Relaxed surfaces of NiCo3Fe4 (Im-3m)

Miller indices refer to the conventional cell with roughly a = 5.7 Å. A slab's termination, or an adsorbate's site, needn't be the most stable one. Unless it was free, the lattice is the bulk crystal's, which may come from another functional.

A (110) slab (9 Co, 12 Fe and 3 Ni atoms, net moment 54.6 μB), relaxed in r2SCAN with the first 8 atoms held:
24
Lattice="4.915 0 0 -1.6383 4.6339 0 0 0 24.1727" pbc="T T F"
Co 0 0 11.083
Fe 2.457 0 11.083
Fe -0.819 2.317 11.083
Ni 1.638 2.317 11.083
Fe 0.819 1.158 13.09
Co 3.277 1.158 13.09
Co 0 3.475 13.09
Fe 2.457 3.475 13.09
Fe 2.457 0 7.03
Fe -0.819 2.317 7.03
Ni 0 0 7.2
Co 1.638 2.317 7.177
Fe 0.825 1.167 9.071
Co 3.283 1.154 9.077
Co -0.006 3.48 9.077
Fe 2.451 3.467 9.071
Ni 0 0 15.111
Fe 2.457 0 15.113
Fe -0.819 2.317 15.113
Co 1.638 2.317 15.088
Co 3.277 1.158 16.986
Co 0 3.476 16.986
Fe 0.833 1.178 17.149
Fe 2.443 3.455 17.149

A (211) slab (15 Co, 20 Fe and 5 Ni atoms, net moment 91.5 μB), relaxed in r2SCAN with the first 16 atoms held:
40
Lattice="4.915 0 0 0 8.0261 0 0 0 24.5663" pbc="T T F"
Co 1.638 2.007 10.545
Fe 4.096 2.007 10.545
Co 1.638 6.02 10.545
Fe 4.096 6.02 10.545
Co 0 0 11.704
Fe 2.457 0 11.704
Ni 0 4.013 11.704
Fe 2.457 4.013 11.704
Fe 0.819 2.007 12.862
Co 3.277 2.007 12.862
Fe 0.819 6.02 12.862
Co 3.277 6.02 12.862
Ni 1.638 0 14.021
Fe 4.096 0 14.021
Co 1.638 4.013 14.021
Fe 4.096 4.013 14.021
Fe 4.013 0 7.144
Co 1.519 0 7.222
Fe 4.034 4.013 7.154
Ni 1.571 4.013 7.267
Fe 2.456 1.999 8.138
Fe 2.456 6.027 8.138
Co 4.889 2.003 8.248
Co 4.889 6.023 8.248
Fe 0.817 0 9.377
Ni 3.278 0 9.416
Fe 0.807 4.013 9.397
Co 3.273 4.013 9.405
Co 0.004 2.004 15.158
Fe 2.456 2.01 15.18
Co 0.004 6.022 15.158
Fe 2.456 6.016 15.18
Co 3.297 0 16.325
Ni 3.3 4.013 16.333
Fe 0.807 0 16.446
Fe 0.807 4.013 16.421
Co 1.676 2.022 17.337
Co 1.676 6.004 17.337
Fe 4.196 1.983 17.396
Fe 4.196 6.043 17.396

A (321) slab (21 Co, 28 Fe and 7 Ni atoms, net moment 128.2 μB), relaxed in r2SCAN with the first 20 atoms held:
56
Lattice="4.915 0 0 -1.6383 12.2601 0 0 0 24.7576" pbc="T T F"
Ni 0 2.627 10.862
Fe 2.457 2.627 10.862
Fe -0.819 8.757 10.862
Co 1.638 8.757 10.862
Fe 0.819 0.438 11.62
Co 3.277 0.438 11.62
Co 0 6.568 11.62
Fe 2.457 6.568 11.62
Fe 0.819 4.379 12.379
Co 3.277 4.379 12.379
Ni 0 10.509 12.379
Fe 2.457 10.509 12.379
Co 1.638 2.189 13.137
Fe 4.096 2.189 13.137
Fe 0.819 8.319 13.137
Co 3.277 8.319 13.137
Co 0 0 13.896
Fe 2.457 0 13.896
Fe -0.819 6.13 13.896
Ni 1.638 6.13 13.896
Co -0.056 1.265 7.249
Fe 2.334 1.306 7.175
Fe -0.87 11.364 7.821
Fe 2.356 5.226 7.922
Co -0.037 5.25 7.987
Ni 1.575 11.418 7.966
Fe 0.831 3.094 8.48
Fe 2.44 9.193 8.546
Co 3.25 3.07 8.601
Co -0.02 9.237 8.683
Fe 0.843 7.043 9.244
Co 1.6 0.88 9.372
Fe 4.07 0.888 9.359
Ni 3.276 7.025 9.354
Co 1.635 4.819 10.121
Fe 4.098 4.823 10.101
Fe 0.79 10.937 10.113
Co 3.25 10.948 10.111
Co 0.022 3.941 14.638
Co 1.636 10.067 14.638
Fe 2.481 3.944 14.655
Fe -0.81 10.067 14.651
Ni 3.327 1.741 15.404
Fe 0.854 1.752 15.4
Co 0.003 7.87 15.397
Fe 2.438 7.845 15.524
Co 3.29 5.649 16.047
Fe 0.819 5.679 16.225
Co 0.029 11.827 16.158
Fe 2.459 11.794 16.265
Ni 3.347 9.659 16.742
Co 1.682 3.465 16.806
Fe 4.143 3.542 16.938
Fe 0.881 9.633 16.851
Co 0.031 1.365 17.501
Fe 2.538 1.336 17.62

A (100) slab (12 Co, 16 Fe and 4 Ni atoms, net moment 73.7 μB), relaxed in r2SCAN with the first 16 atoms held:
32
Lattice="5.6753 0 0 0 5.6753 0 0 0 24.0718" pbc="T T F"
Co 0 0 9.908
Co 2.838 0 9.908
Co 0 2.838 9.908
Ni 2.838 2.838 9.908
Fe 1.419 1.419 11.327
Fe 4.257 1.419 11.327
Fe 1.419 4.257 11.327
Fe 4.257 4.257 11.327
Ni 0 0 12.745
Co 2.838 0 12.745
Co 0 2.838 12.745
Co 2.838 2.838 12.745
Fe 1.419 1.419 14.164
Fe 4.257 1.419 14.164
Fe 1.419 4.257 14.164
Fe 4.257 4.257 14.164
Ni 0 0 7.169
Co 2.838 0 7.169
Co 0 2.838 7.169
Co 2.838 2.838 7.188
Fe 1.423 1.423 8.422
Fe 4.253 1.423 8.422
Fe 1.423 4.253 8.422
Fe 4.253 4.253 8.422
Co 0 0 15.506
Co 2.838 0 15.587
Co 0 2.838 15.587
Ni 2.838 2.838 15.632
Fe 1.303 1.303 17.005
Fe 4.372 1.303 17.005
Fe 1.303 4.372 17.005
Fe 4.372 4.372 17.005
